Relaxed point defects in Ga27As25N2 (P1)

Each is one defect in a periodic cell, named by the atoms that it adds and removes. Nearby atoms may have rearranged, and its site needn't be the most stable one. Unless it was free, the lattice is the bulk crystal's, which may come from another functional.

Ga in place of one N atom (As50Ga55N3, charge -2), relaxed in r2SCAN:
108
Lattice="-3.4308 -11.3459 -0.0003 -13.6533 0.0002 0.0024 1.1922 5.8297 -15.1115" pbc="T T T"
Ga -7.863 -1.745 -15.101
Ga -5.641 5.777 -15.031
As -12.452 3.718 -13.895
As -14.751 -3.816 -13.822
As -7.924 -3.815 -13.804
As -13.61 -0.075 -13.815
As -6.778 -0.045 -13.76
As -5.656 3.688 -13.799
Ga -5.645 -4.521 -13.396
Ga -10.183 3.026 -13.363
Ga -3.363 3.017 -13.377
Ga -12.484 -4.519 -13.295
Ga -11.328 -0.747 -13.295
Ga -4.498 -0.735 -13.316
As -5.645 -6.59 -12.137
As -4.526 -2.83 -12.071
As -12.488 -6.617 -12.047
As -11.358 -2.801 -11.974
As -10.185 0.995 -12.023
As -3.359 0.996 -12.033
Ga -9.043 -3.487 -11.666
Ga -2.232 -3.498 -11.692
Ga -1.071 0.294 -11.675
Ga -6.757 4.034 -11.655
Ga 0.074 4.052 -11.749
Ga -7.89 0.295 -11.625
As -9.054 -5.563 -10.411
As -2.244 -5.579 -10.432
As -7.877 -1.791 -10.379
As -1.111 -1.773 -10.396
As 0.068 2.026 -10.4
As -6.75 2 -10.333
Ga -6.757 -6.269 -10.005
Ga -13.635 -6.279 -9.919
Ga -5.596 -2.504 -9.904
Ga -11.307 1.339 -9.879
Ga -4.451 1.325 -9.857
Ga -12.522 -2.446 -9.828
As -12.532 -4.571 -8.613
As -5.671 -4.599 -8.621
As -4.479 -0.781 -8.638
As -11.308 -0.719 -8.593
As -3.382 3.133 -8.597
As -10.209 3.06 -8.524
Ga -3.361 -5.262 -8.288
Ga -10.229 -5.236 -8.291
Ga -9.021 -1.471 -8.266
Ga -1.09 2.377 -8.273
Ga -2.141 -1.439 -8.214
Ga -7.882 2.362 -8.214
As -9.029 -3.567 -6.996
As -2.205 -3.57 -6.99
As -8.052 0.298 -6.968
As -0.995 0.336 -6.97
As -3.379 -7.28 -6.924
As -10.24 -7.215 -6.937
Ga -5.692 -0.296 -6.551
Ga -13.672 -4.535 -6.421
Ga -6.809 -4.477 -6.413
Ga -12.305 -0.07 -6.434
Ga -14.696 -7.98 -6.281
Ga -7.817 -7.755 -6.313
N -13.709 -6.325 -5.363
N -6.819 -6.196 -5.359
As -12.523 -2.452 -5.433
As -5.733 -2.499 -5.426
N -11.359 1.444 -5.361
Ga -4.528 1.404 -5.397
Ga -11.762 -6.83 -5.024
Ga -4.921 -6.821 -5.027
Ga -2.351 0.67 -4.958
Ga -9.465 0.794 -5.002
Ga -10.273 -3.144 -4.942
Ga -3.449 -3.128 -4.941
As -11.566 -8.921 -3.751
As -4.52 -8.932 -3.813
As -10.258 -5.276 -3.797
As -3.434 -5.265 -3.806
As -9.169 -1.333 -3.757
As -2.23 -1.433 -3.725
Ga -15.804 -9.643 -3.632
Ga -14.687 -5.976 -3.631
Ga -7.841 -5.967 -3.63
Ga -9.186 -9.646 -3.432
Ga -13.613 -2.141 -3.313
Ga -6.848 -2.038 -3.334
As -14.793 -7.947 -2.175
As -13.637 -4.271 -2.167
As -6.872 -4.195 -2.18
As -12.505 -0.313 -2.169
As -7.98 -7.927 -2.142
As -5.745 -0.325 -2.037
Ga -5.69 -8.644 -1.699
Ga -11.342 -4.904 -1.65
Ga -4.56 -4.855 -1.686
Ga -3.452 -1.064 -1.678
Ga -12.553 -8.623 -1.587
Ga -10.26 -1.052 -1.622
As -5.723 -10.694 -0.402
As -4.612 -6.902 -0.363
As -10.255 -3.144 -0.376
As -3.432 -3.141 -0.394
As -12.553 -10.695 -0.305
As -11.374 -6.925 -0.304
Ga -2.315 -7.591 -0.044
Ga -14.792 -3.873 -0.041
Ga -7.963 -3.865 -0.013
Ga -13.643 -0.002 -0.032

Ga in place of one N atom (As50Ga55N3, charge +1, atomic moments summing to 0.6 μB), loosely relaxed in r2SCAN:
108
Lattice="-3.4308 -11.3459 -0.0003 -13.6533 0.0002 0.0024 1.1922 5.8297 -15.1115" pbc="T T T"
Ga -5.656 5.778 -15.034
As -12.449 3.716 -13.904
As -14.746 -3.816 -13.824
As -7.918 -3.823 -13.819
As -13.608 -0.083 -13.843
As -6.778 -0.098 -13.832
As -5.648 3.675 -13.835
Ga -10.183 3.025 -13.38
Ga -3.36 3.013 -13.376
Ga -12.483 -4.518 -13.29
Ga -5.646 -4.512 -13.334
Ga -11.327 -0.755 -13.316
Ga -4.495 -0.747 -13.322
As -12.485 -6.619 -12.063
As -5.635 -6.605 -12.121
As -10.178 0.987 -12.061
As -11.355 -2.794 -11.979
As -4.506 -2.802 -12.014
As -3.351 0.983 -12.036
Ga 0.094 4.059 -11.759
Ga -9.045 -3.483 -11.68
Ga -2.211 -3.499 -11.688
Ga -7.89 0.267 -11.689
Ga -1.053 0.282 -11.693
Ga -6.754 4.044 -11.699
As -9.043 -5.567 -10.44
As -2.222 -5.58 -10.441
As -7.871 -1.784 -10.39
As -1.089 -1.773 -10.395
As -6.74 1.991 -10.404
As 0.094 2.022 -10.436
Ga -6.755 -6.238 -10.008
Ga -13.616 -6.283 -9.932
Ga -11.278 1.334 -9.914
Ga -4.455 1.345 -9.875
Ga -12.492 -2.454 -9.813
Ga -5.603 -2.463 -9.848
As -12.503 -4.592 -8.615
As -5.641 -4.582 -8.626
As -11.281 -0.699 -8.593
As -3.352 3.135 -8.612
As -4.467 -0.698 -8.535
As -10.186 3.051 -8.545
Ga -3.332 -5.259 -8.304
Ga -10.189 -5.24 -8.322
Ga -8.995 -1.482 -8.278
Ga -7.856 2.358 -8.285
Ga -1.045 2.407 -8.32
Ga -2.134 -1.455 -8.226
As -0.966 0.341 -7.05
As -10.207 -7.245 -6.965
As -9.032 -3.561 -7.005
As -2.192 -3.567 -6.997
As -8.041 0.328 -6.971
As -3.354 -7.275 -6.944
Ga -6.811 -4.453 -6.471
Ga -7.754 -7.641 -6.38
Ga -13.657 -4.534 -6.445
Ga -5.778 -0.403 -6.431
Ga -12.28 -0.081 -6.438
Ga -14.674 -7.981 -6.306
N -13.69 -6.324 -5.39
N -6.799 -6.157 -5.398
As -5.724 -2.55 -5.368
As -12.532 -2.438 -5.447
N -11.363 1.438 -5.377
Ga -4.452 1.49 -5.409
Ga -11.743 -6.806 -5.069
Ga -4.89 -6.777 -5.064
Ga -10.284 -3.145 -4.957
Ga -2.172 0.658 -5.004
Ga -9.49 0.766 -5.016
Ga -3.416 -3.143 -4.948
As -11.623 -8.911 -3.798
As -4.518 -8.888 -3.818
As -10.261 -5.275 -3.819
As -3.411 -5.264 -3.801
As -9.185 -1.344 -3.764
Ga -14.662 -5.971 -3.657
Ga -7.853 -5.952 -3.681
As -2.263 -1.399 -3.73
Ga -15.788 -9.663 -3.645
Ga -9.379 -9.728 -3.385
Ga -13.602 -2.117 -3.326
Ga -6.903 -2.116 -3.311
As -7.961 -7.992 -2.292
As -14.8 -7.943 -2.21
As -13.655 -4.251 -2.189
As -6.872 -4.256 -2.168
As -12.514 -0.299 -2.166
As -5.752 -0.395 -2.06
Ga -5.681 -8.671 -1.692
Ga -11.354 -4.891 -1.676
Ga -4.546 -4.863 -1.684
Ga -12.571 -8.643 -1.583
Ga -10.272 -1.064 -1.626
Ga -3.435 -1.047 -1.64
As -5.722 -10.682 -0.354
As -11.39 -6.926 -0.351
As -4.61 -6.913 -0.375
As -10.257 -3.152 -0.39
As -3.431 -3.141 -0.396
As -12.565 -10.703 -0.314
Ga -9.085 -7.636 -0.074
Ga -2.308 -7.609 -0.055
Ga -14.79 -3.87 -0.047
Ga -7.975 -3.888 -0.021
Ga -13.639 -0.004 -0.019

Ga in place of one N atom (As50Ga55N3, charge -1, atomic moments summing to 0.6 μB), loosely relaxed in r2SCAN:
108
Lattice="-3.4308 -11.3459 -0.0003 -13.6533 0.0002 0.0024 1.1922 5.8297 -15.1115" pbc="T T T"
Ga -5.638 5.793 -15.047
As -12.454 3.719 -13.892
As -14.749 -3.817 -13.823
As -7.917 -3.813 -13.805
As -13.615 -0.074 -13.823
As -6.781 -0.063 -13.775
As -5.65 3.699 -13.821
Ga -5.645 -4.522 -13.363
Ga -10.186 3.027 -13.365
Ga -3.364 3.017 -13.376
Ga -12.482 -4.516 -13.289
Ga -11.332 -0.747 -13.297
Ga -4.499 -0.743 -13.312
As -12.489 -6.616 -12.05
As -5.649 -6.603 -12.115
As -11.357 -2.796 -11.969
As -4.518 -2.822 -12.039
As -10.188 0.995 -12.028
As -3.361 0.992 -12.03
Ga -9.043 -3.485 -11.669
Ga -2.221 -3.5 -11.689
Ga -1.068 0.292 -11.679
Ga -6.754 4.048 -11.679
Ga 0.078 4.053 -11.746
Ga -7.895 0.288 -11.638
As -9.054 -5.563 -10.414
As -2.237 -5.58 -10.432
As -7.87 -1.792 -10.382
As -1.102 -1.773 -10.396
As -6.752 2.008 -10.358
As 0.071 2.024 -10.405
Ga -6.766 -6.27 -9.984
Ga -13.629 -6.281 -9.92
Ga -5.598 -2.498 -9.871
Ga -11.302 1.337 -9.881
Ga -4.463 1.332 -9.859
Ga -12.51 -2.446 -9.814
As -12.524 -4.578 -8.61
As -5.66 -4.605 -8.613
As -4.484 -0.751 -8.591
As -11.283 -0.715 -8.586
As -3.385 3.119 -8.569
As -10.203 3.057 -8.526
Ga -3.349 -5.266 -8.288
Ga -10.218 -5.234 -8.296
Ga -8.998 -1.476 -8.267
Ga -1.079 2.383 -8.279
Ga -2.143 -1.449 -8.222
Ga -7.874 2.364 -8.233
As -9.029 -3.565 -6.993
As -2.204 -3.569 -6.991
As -8.039 0.311 -6.963
As -0.964 0.323 -7.013
As -3.375 -7.28 -6.922
As -10.232 -7.22 -6.94
Ga -5.727 -0.369 -6.484
Ga -13.671 -4.53 -6.427
Ga -6.816 -4.479 -6.43
Ga -12.288 -0.08 -6.434
Ga -14.692 -7.98 -6.285
Ga -7.817 -7.71 -6.291
N -13.708 -6.319 -5.369
N -6.815 -6.182 -5.353
As -5.735 -2.538 -5.392
As -12.524 -2.449 -5.435
N -11.361 1.442 -5.363
Ga -4.495 1.41 -5.393
Ga -11.76 -6.806 -5.037
Ga -4.912 -6.811 -5.026
Ga -2.29 0.654 -5.02
Ga -9.475 0.784 -5.005
Ga -10.276 -3.143 -4.942
Ga -3.437 -3.138 -4.939
As -11.614 -8.899 -3.767
As -4.53 -8.933 -3.818
As -10.259 -5.269 -3.792
As -3.426 -5.267 -3.797
As -9.175 -1.335 -3.756
As -2.233 -1.422 -3.737
Ga -15.805 -9.649 -3.633
Ga -14.68 -5.976 -3.632
Ga -7.844 -5.946 -3.625
Ga -9.294 -9.627 -3.45
Ga -13.609 -2.132 -3.316
Ga -6.869 -2.059 -3.318
As -14.806 -7.947 -2.179
As -7.98 -7.944 -2.191
As -13.646 -4.261 -2.172
As -6.872 -4.204 -2.157
As -12.509 -0.307 -2.164
As -5.741 -0.324 -2.071
Ga -5.694 -8.66 -1.698
Ga -4.557 -4.857 -1.68
Ga -3.446 -1.055 -1.679
Ga -12.569 -8.623 -1.576
Ga -11.35 -4.895 -1.649
Ga -10.266 -1.051 -1.62
As -5.727 -10.695 -0.381
As -4.622 -6.907 -0.366
As -10.255 -3.142 -0.375
As -3.436 -3.134 -0.397
As -12.557 -10.694 -0.305
As -11.381 -6.924 -0.312
Ga -9.064 -7.591 -0.016
Ga -2.323 -7.594 -0.042
Ga -14.795 -3.867 -0.041
Ga -7.969 -3.869 -0.001
Ga -13.644 -0.004 -0.025

Ga in place of one As atom (As49Ga55N4, charge -2), loosely relaxed in r2SCAN:
108
Lattice="-3.4308 -11.3459 -0.0003 -13.6533 0.0002 0.0024 1.1922 5.8297 -15.1115" pbc="T T T"
Ga -5.625 5.82 -15.106
As -6.78 -0.093 -13.863
As -12.457 3.714 -13.874
As -5.635 3.714 -13.869
As -14.742 -3.812 -13.798
As -7.913 -3.798 -13.83
As -13.604 -0.082 -13.833
Ga -3.359 3.03 -13.368
Ga -12.47 -4.52 -13.266
Ga -5.648 -4.51 -13.306
Ga -11.322 -0.759 -13.307
Ga -4.502 -0.754 -13.318
Ga -10.181 3.036 -13.338
As -5.656 -6.607 -12.062
As -12.479 -6.616 -12.025
As -11.343 -2.793 -11.954
As -4.518 -2.797 -11.973
As -10.176 0.978 -12.04
As -3.359 0.985 -12.05
Ga -9.022 -3.484 -11.675
Ga -7.87 0.267 -11.704
Ga -1.065 0.279 -11.687
Ga -6.732 4.049 -11.698
Ga 0.081 4.054 -11.72
Ga -2.209 -3.484 -11.649
As -2.212 -5.579 -10.412
As -9.051 -5.549 -10.43
As -7.889 -1.771 -10.365
As -1.056 -1.767 -10.364
As -6.759 1.981 -10.423
As 0.088 1.999 -10.412
Ga -13.601 -6.291 -9.874
Ga -6.802 -6.293 -9.92
Ga -11.28 1.328 -9.879
Ga -4.467 1.347 -9.89
Ga -12.456 -2.464 -9.761
Ga -5.629 -2.454 -9.787
As -12.455 -4.605 -8.577
As -5.667 -4.606 -8.593
As -11.261 -0.691 -8.529
As -4.453 -0.683 -8.538
As -10.183 3.022 -8.524
As -3.384 3.056 -8.516
Ga -3.352 -5.267 -8.278
Ga -1.073 2.365 -8.298
Ga -10.124 -5.338 -8.232
Ga -8.928 -1.459 -8.176
Ga -2.132 -1.445 -8.206
Ga -7.806 2.396 -8.241
As -9.025 -3.564 -6.982
As -2.209 -3.568 -6.976
Ga -10.202 -7.294 -6.907
As -3.384 -7.293 -6.923
As -7.933 0.352 -6.939
As -1.097 0.359 -6.93
Ga -13.675 -4.548 -6.437
Ga -6.839 -4.527 -6.416
Ga -12.347 -0.071 -6.395
Ga -5.538 -0.073 -6.391
Ga -14.699 -7.979 -6.298
Ga -7.971 -7.95 -6.238
N -13.765 -6.317 -5.36
N -6.821 -6.281 -5.356
As -12.54 -2.444 -5.43
As -5.717 -2.437 -5.439
N -11.363 1.44 -5.358
N -4.521 1.367 -5.346
Ga -11.791 -6.829 -5.173
Ga -4.925 -6.808 -5.025
Ga -9.442 0.807 -5.009
Ga -2.639 0.773 -5.009
Ga -10.283 -3.155 -4.929
Ga -3.473 -3.132 -4.93
As -11.471 -8.923 -3.817
As -4.632 -8.95 -3.835
As -10.299 -5.288 -3.801
As -3.443 -5.265 -3.791
As -9.182 -1.326 -3.762
As -2.334 -1.341 -3.757
Ga -15.845 -9.668 -3.654
Ga -9.041 -9.681 -3.683
Ga -7.879 -5.948 -3.678
Ga -14.7 -5.961 -3.636
Ga -13.674 -2.07 -3.351
Ga -6.862 -2.055 -3.362
As -7.963 -7.965 -2.274
As -14.781 -7.968 -2.226
As -13.675 -4.215 -2.193
As -6.879 -4.205 -2.202
As -12.526 -0.302 -2.152
As -5.711 -0.298 -2.154
Ga -12.503 -8.672 -1.653
Ga -5.697 -8.651 -1.671
Ga -11.355 -4.857 -1.673
Ga -4.575 -4.859 -1.68
Ga -3.457 -1.053 -1.638
Ga -10.266 -1.049 -1.623
As -11.414 -6.918 -0.353
As -4.589 -6.919 -0.361
As -10.267 -3.129 -0.358
As -3.438 -3.143 -0.386
As -12.56 -10.692 -0.3
As -5.728 -10.688 -0.337
Ga -15.931 -7.615 -0.06
Ga -9.099 -7.615 -0.102
Ga -14.791 -3.866 -0.044
Ga -7.97 -3.858 -0.04
Ga -13.641 -0.003 0.003

Ga in place of one As atom (As49Ga55N4, charge -1, atomic moments summing to 0.6 μB), loosely relaxed in r2SCAN:
108
Lattice="-3.4308 -11.3459 -0.0003 -13.6533 0.0002 0.0024 1.1922 5.8297 -15.1115" pbc="T T T"
Ga -5.626 5.826 -15.105
As -12.458 3.714 -13.882
As -5.63 3.713 -13.881
As -14.744 -3.811 -13.801
As -7.908 -3.796 -13.83
As -13.605 -0.078 -13.831
As -6.777 -0.077 -13.84
Ga -10.185 3.029 -13.369
Ga -3.357 3.028 -13.366
Ga -12.475 -4.516 -13.272
Ga -5.643 -4.51 -13.302
Ga -11.324 -0.753 -13.312
Ga -4.5 -0.75 -13.313
As -5.654 -6.61 -12.063
As -12.482 -6.62 -12.048
As -11.337 -2.79 -11.963
As -4.516 -2.793 -11.972
As -10.174 0.985 -12.046
As -3.358 0.987 -12.041
Ga -9.017 -3.461 -11.684
Ga -2.209 -3.48 -11.655
Ga -7.874 0.286 -11.681
Ga -1.062 0.28 -11.682
Ga -6.732 4.062 -11.724
Ga 0.083 4.053 -11.729
As -9.032 -5.544 -10.461
As -2.225 -5.574 -10.421
As -7.878 -1.759 -10.358
As -1.054 -1.769 -10.363
As -6.738 2.022 -10.394
As 0.086 2.006 -10.409
Ga -13.612 -6.264 -9.91
Ga -6.789 -6.291 -9.92
Ga -11.283 1.324 -9.895
Ga -4.447 1.342 -9.874
Ga -12.449 -2.456 -9.777
Ga -5.62 -2.456 -9.786
As -12.46 -4.603 -8.584
As -5.659 -4.606 -8.592
As -11.261 -0.684 -8.529
As -4.442 -0.689 -8.533
As -10.234 3.061 -8.533
As -3.375 3.061 -8.511
Ga -10.134 -5.335 -8.305
Ga -3.344 -5.268 -8.278
Ga -7.91 2.405 -8.276
Ga -1.064 2.363 -8.291
Ga -8.932 -1.437 -8.186
Ga -2.117 -1.448 -8.201
As -9.025 -3.577 -6.991
As -2.202 -3.573 -6.976
Ga -10.18 -7.251 -6.852
As -3.388 -7.292 -6.92
As -7.911 0.394 -6.911
As -1.092 0.36 -6.925
Ga -13.672 -4.556 -6.43
Ga -6.829 -4.531 -6.418
Ga -12.349 -0.072 -6.393
Ga -5.511 -0.076 -6.385
Ga -14.722 -7.986 -6.284
Ga -7.937 -7.959 -6.238
N -13.768 -6.333 -5.355
N -6.819 -6.286 -5.355
As -12.545 -2.448 -5.435
As -5.718 -2.437 -5.437
N -11.368 1.435 -5.352
N -4.513 1.371 -5.337
Ga -11.83 -6.894 -5.121
Ga -4.92 -6.813 -5.02
Ga -9.456 0.799 -4.991
Ga -2.629 0.77 -5
Ga -10.293 -3.163 -4.944
Ga -3.469 -3.133 -4.933
As -11.473 -8.955 -3.782
As -4.629 -8.952 -3.833
As -10.288 -5.314 -3.84
As -3.447 -5.264 -3.793
As -9.182 -1.344 -3.77
As -2.336 -1.343 -3.752
Ga -9.024 -9.684 -3.669
Ga -7.863 -5.959 -3.67
Ga -15.849 -9.672 -3.646
Ga -14.71 -5.966 -3.63
Ga -13.677 -2.071 -3.353
Ga -6.86 -2.056 -3.36
As -7.958 -7.965 -2.257
As -14.79 -7.969 -2.22
As -13.685 -4.217 -2.2
As -6.877 -4.206 -2.204
As -12.53 -0.306 -2.153
As -5.71 -0.302 -2.149
Ga -5.69 -8.654 -1.666
Ga -11.376 -4.883 -1.696
Ga -4.573 -4.862 -1.678
Ga -12.523 -8.672 -1.628
Ga -10.273 -1.057 -1.63
Ga -3.455 -1.056 -1.632
As -11.411 -6.923 -0.352
As -4.591 -6.918 -0.357
As -10.266 -3.15 -0.391
As -3.44 -3.145 -0.385
As -12.565 -10.703 -0.301
As -5.728 -10.689 -0.334
Ga -15.934 -7.612 -0.053
Ga -9.095 -7.606 -0.084
Ga -14.794 -3.866 -0.044
Ga -7.969 -3.86 -0.044
Ga -13.642 -0.001 0.002
